Relaxed structures: R-3c CaCO3(21-34) on I-42d CuGaS2(110)

1 cell of CaCO3(21-34) on 2 of CuGaS2(110), with [01-1-1] along [1-11]; the film is strained by +2.2% and −3.5% in the plane and +0.6% along its normal. The learned potential PET-MAD placed the film on the substrate, for up to three pairs of terminations. DFT then relaxed up to 6 Å on each side of the interface, with the rest of the substrate held and the rest of the film rigid, and the same atoms of each slab alone.

The interface (24 C, 24 Ca, 24 Cu, 24 Ga, 72 O and 48 S atoms), relaxed in r2SCAN+rVV10:
216
Lattice="6.4373 0 0 2.3081 12.1945 0 0 0 53.76" pbc="T T F"
S 3.248 2.337 6.599
S 7.621 8.434 6.599
S 5.389 5.406 6.924
S 3.324 11.504 6.924
Ga 2.928 0.373 7.444
Ga 7.301 6.471 7.444
Cu 5.068 3.237 7.453
Cu 3.003 9.334 7.453
Cu 2.353 2.87 8.621
Cu 6.726 8.968 8.621
S 6.526 2.283 8.832
S 2.195 5.25 8.799
Ga 4.312 6.092 8.796
S 4.461 8.38 8.832
S 6.568 11.347 8.799
Ga 8.684 12.189 8.796
S 3.263 2.287 10.665
Ga 5.424 3.061 10.675
S 5.42 5.346 10.683
Cu 7.58 6.093 10.661
S 7.636 8.384 10.665
Ga 3.359 9.158 10.675
S 3.355 11.443 10.683
Cu 5.516 12.19 10.661
S 2.218 5.337 12.55
S 6.59 11.434 12.55
Cu 0 0 12.551
S 6.467 2.285 12.553
Ga 2.186 3.049 12.551
Cu 4.373 6.097 12.551
S 4.402 8.382 12.553
Ga 6.559 9.146 12.551
Ga 3.219 0 14.427
S 3.25 2.288 14.429
Cu 5.405 3.049 14.427
S 5.434 5.334 14.425
Ga 1.154 6.097 14.427
S 7.623 8.385 14.429
Cu 3.34 9.146 14.427
S 3.37 11.431 14.425
Ga 0 0 16.303
S 6.469 2.288 16.301
Cu 2.186 3.049 16.303
S 2.216 5.334 16.305
Ga 4.373 6.097 16.303
S 4.404 8.385 16.301
Cu 6.559 9.146 16.303
S 6.588 11.431 16.305
Cu 3.219 0 18.179
S 3.248 2.285 18.177
Ga 5.405 3.049 18.179
S 5.436 5.337 18.181
Cu 1.154 6.097 18.179
S 7.621 8.382 18.177
Ga 3.34 9.146 18.179
S 3.372 11.434 18.181
Cu 0 0 20.055
S 6.467 2.285 20.056
Ga 2.186 3.049 20.055
S 2.218 5.337 20.053
Cu 4.373 6.097 20.055
S 4.402 8.382 20.056
Ga 6.559 9.146 20.055
S 6.59 11.434 20.053
Ga 3.219 0 21.93
S 3.25 2.288 21.932
Cu 5.405 3.049 21.93
S 5.434 5.334 21.929
Ga 1.154 6.097 21.93
S 7.623 8.385 21.932
Cu 3.34 9.146 21.93
S 3.37 11.431 21.929
Ga 6.43 0.02 23.785
S 6.454 2.304 23.814
Cu 2.158 3.087 23.763
S 2.223 5.358 23.837
Ga 4.392 6.103 23.807
S 4.383 8.395 23.809
Cu 6.559 9.104 23.838
S 6.603 11.398 23.783
Cu 3.255 0.002 25.646
S 3.24 2.28 25.591
Ga 5.398 3.029 25.725
S 5.504 5.334 25.678
S 7.59 8.283 25.729
Ga 3.269 9.17 25.665
S 3.388 11.453 25.651
Cu 1.319 5.986 25.89
Cu 3.901 6.211 26.955
Cu 6.116 0.195 27.107
Ga 2.156 3.005 27.448
Ga 6.39 9.219 27.418
S 4.249 8.392 27.556
S 6.501 11.422 27.554
S 6.401 2.339 27.656
S 2.165 5.204 27.89
O 3.116 1.895 28.681
O 6.721 9.017 29.401
C 3.525 2.128 29.871
Ca 4.208 5.414 29.943
O 5.822 7.036 29.935
C 5.854 8.273 30.079
Ca 5.663 11.195 30.136
O 3.417 3.3 30.399
O 4.015 1.17 30.557
O 0.945 1.379 30.599
O 2.874 7.071 30.666
O 5.09 8.915 30.912
O 3.501 11.387 30.887
Ca 2.569 9.342 31.227
C 0.824 0.358 31.328
Ca 1.345 3.368 31.537
C 2.071 6.683 31.584
O 7.149 10.618 31.87
O 2.086 5.457 31.993
O 5.164 5.4 32.069
O 7.757 7.555 32.134
O 0.355 0.452 32.533
O 5.747 3.341 32.612
Ca 4.647 1.349 32.8
C 5.159 4.441 32.923
Ca 5.637 7.526 32.889
C 6.392 10.603 32.902
O 5.658 11.639 33.135
O 2.592 2.467 33.25
O 3.076 9.569 33.566
O 6.327 9.594 33.686
O 3.63 7.476 34.011
O 4.606 4.585 34.073
C 1.991 2.509 34.385
Ca 2.48 5.547 34.39
C 3.081 8.58 34.38
Ca 3.673 11.646 34.373
O 1.343 3.564 34.72
O 6.831 6.579 34.717
O 5.101 1.555 35.093
O 2.016 1.522 35.188
O 8.086 11.706 35.544
O 2.568 8.67 35.559
C 5.17 0.574 35.918
Ca 5.755 3.627 35.908
C 6.329 6.678 35.891
Ca 6.91 9.724 35.905
O 5.725 7.747 36.255
O 4.813 10.777 36.256
O 3.046 5.737 36.628
O 6.398 5.704 36.723
O 4.642 0.658 37.095
O 3.723 3.694 37.079
Ca 2.546 1.712 37.44
Ca 3.7 7.809 37.444
C 4.274 10.86 37.426
C 3.115 4.756 37.453
O 6.887 2.765 37.791
O 3.67 11.929 37.791
O 7.428 9.919 38.164
O 4.343 9.886 38.259
O 2.587 4.84 38.63
O 1.667 7.876 38.614
C 6.348 2.848 38.962
Ca 6.928 5.894 38.976
C 7.497 8.939 38.988
Ca 8.082 11.991 38.979
O 5.743 3.917 39.326
O 4.832 6.947 39.327
O 3.065 1.907 39.699
O 6.417 1.874 39.794
O 6.049 12.058 40.15
O 6.969 9.022 40.165
C 3.133 0.926 40.524
Ca 3.718 3.979 40.514
C 4.293 7.03 40.497
Ca 4.873 10.076 40.511
O 3.688 8.099 40.861
O 2.776 11.129 40.862
O 7.447 6.089 41.234
O 4.362 6.056 41.329
O 2.606 1.01 41.7
O 1.686 4.046 41.685
Ca 0.566 2.091 42.097
C 1.069 5.102 42.068
Ca 1.661 8.146 42.095
C 2.306 11.208 42.055
O 4.853 3.017 42.346
O 5.897 0.112 42.467
O 5.558 10.094 42.702
O 2.357 10.204 42.855
O 6.958 5.171 43.218
Ca 3.82 0.037 43.489
C 4.272 3.141 43.481
Ca 4.853 6.198 43.583
O 6.164 8.139 43.55
C 5.45 9.23 43.633
O 3.695 4.238 43.787
O 2.742 7.152 44.033
O 4.289 2.158 44.314
O 1.777 0.265 44.394
O 1.082 2.37 44.435
O 4.713 9.383 44.65
C 1.108 1.209 44.972
C 2.1 7.473 45.114
Ca 2.784 10.726 45.128
Ca 1.775 4.448 45.191
O 6.99 11.248 45.404
O 2.003 8.678 45.509
O 1.449 6.593 45.777
O 0.443 0.924 46.026
O 4.909 6.206 45.98
Ca 6.181 8.266 46.145
O 6.031 4.282 46.209
C 4.929 4.952 46.299
Ca 4.989 2.17 46.465
C 6.398 11.342 46.592
O 3.857 4.334 46.659
O 3.948 0.291 47.116
O 5.999 10.267 47.15

The strained slab of R-3c CaCO3(21-34) alone (24 C, 24 Ca and 72 O atoms), relaxed in r2SCAN+rVV10:
120
Lattice="6.4373 0 0 2.3081 12.1945 0 0 0 32" pbc="T T F"
O 5.741 9.549 7.067
O 5.576 7.318 7.155
O 5.634 3.305 7.633
C 5.4 8.473 7.655
Ca 4.496 5.446 7.764
C 4.545 2.671 7.912
O 3.428 3.325 7.876
Ca 5.609 11.572 8.071
O 2.602 6.717 8.182
O 4.565 1.428 8.277
O 1.583 1.016 8.446
O 3.358 11.118 8.717
O 4.828 8.561 8.852
Ca 1.277 3.165 9.024
C 0.943 0.136 9.123
Ca 2.587 9.068 9.111
C 1.978 6.393 9.25
O 7.071 10.383 9.537
O 2.055 5.213 9.753
O 5.236 5.445 9.908
O 7.762 7.307 9.88
O 0.322 0.442 10.211
O 5.818 3.369 10.465
C 6.352 10.56 10.567
O 5.645 11.661 10.634
Ca 4.661 1.405 10.651
Ca 5.697 7.563 10.741
C 5.233 4.471 10.753
O 2.55 2.437 11
O 3.015 9.605 11.373
O 6.261 9.704 11.513
O 3.625 7.511 11.759
O 4.65 4.61 11.889
Ca 2.502 5.534 12.12
Ca 3.725 11.662 12.133
C 2.004 2.513 12.159
C 3.082 8.601 12.169
O 1.385 3.572 12.521
O 6.894 6.599 12.527
O 5.144 1.562 12.894
O 2.059 1.53 12.989
O 8.129 11.714 13.345
O 2.611 8.678 13.36
C 5.213 0.582 13.719
Ca 5.798 3.635 13.709
C 6.372 6.685 13.692
Ca 6.952 9.732 13.706
O 5.768 7.754 14.056
O 4.855 10.784 14.057
O 3.089 5.745 14.429
O 6.441 5.712 14.524
O 4.685 0.665 14.895
O 3.765 3.701 14.88
Ca 2.589 1.72 15.241
Ca 3.742 7.817 15.244
C 4.317 10.868 15.227
C 3.157 4.764 15.254
O 6.929 2.772 15.592
O 3.712 11.937 15.591
O 7.471 9.927 15.964
O 4.386 9.894 16.059
O 2.63 4.848 16.43
O 1.71 7.884 16.415
C 6.391 2.855 16.762
Ca 6.971 5.902 16.776
C 7.539 8.946 16.789
Ca 8.124 11.999 16.78
O 5.786 3.924 17.127
O 4.874 6.955 17.127
O 3.107 1.914 17.5
O 6.459 1.882 17.595
O 7.012 9.03 17.966
O 6.092 12.066 17.95
C 3.176 0.934 18.324
Ca 3.761 3.987 18.315
C 4.335 7.038 18.298
Ca 4.916 10.084 18.312
O 3.731 8.107 18.662
O 2.819 11.137 18.663
O 7.489 6.097 19.035
O 4.404 6.064 19.13
O 2.648 1.018 19.501
O 1.729 4.054 19.486
Ca 0.608 2.099 19.898
C 1.112 5.11 19.868
Ca 1.704 8.154 19.895
C 2.349 11.216 19.856
O 4.896 3.025 20.146
O 5.939 0.12 20.268
O 5.601 10.102 20.503
O 2.4 10.211 20.656
O 7.001 5.179 21.019
Ca 3.862 0.045 21.29
C 4.314 3.149 21.282
Ca 4.896 6.206 21.383
O 6.207 8.147 21.351
C 5.493 9.238 21.434
O 3.738 4.246 21.587
O 2.785 7.16 21.833
O 4.332 2.166 22.115
O 1.819 0.273 22.195
O 1.124 2.378 22.236
O 4.756 9.391 22.451
C 1.151 1.217 22.773
C 2.142 7.481 22.915
Ca 2.827 10.734 22.929
Ca 1.817 4.455 22.992
O 7.033 11.255 23.205
O 2.046 8.686 23.31
O 1.492 6.6 23.578
O 0.486 0.932 23.826
O 4.952 6.214 23.78
Ca 6.223 8.274 23.945
O 6.074 4.289 24.009
C 4.972 4.96 24.1
Ca 5.032 2.178 24.266
C 6.441 11.35 24.393
O 3.9 4.342 24.46
O 3.991 0.298 24.917
O 6.041 10.275 24.951
